Relaxed structures: Cu4Al with Co on 3 of 16 Cu sites

The cell and atoms relaxed within their starting symmetry. The learned potential PET-MAD chose the sites of any additives.

The crystal (Al4Co3Cu13), relaxed in r2SCAN:
{"group": "R3", "cell": {"a": 8.855, "c": 10.718}, "sites": [["Al", "3a", 0, 0, 0.0624], ["Al", "9b", 0.1238, 0.7507, 0.3122], ["Co", "9b", 0.0414, 0.5812, 0.7694], ["Cu", "3a", 0, 0, 0.6905], ["Cu", "9b", 0.0566, 0.1909, 0.4899], ["Cu", "9b", 0.089, 0.3344, 0.7096], ["Cu", "9b", 0.1601, 0.6669, 0.5409], ["Cu", "9b", 0.1933, 0.0576, 0.2604]]}
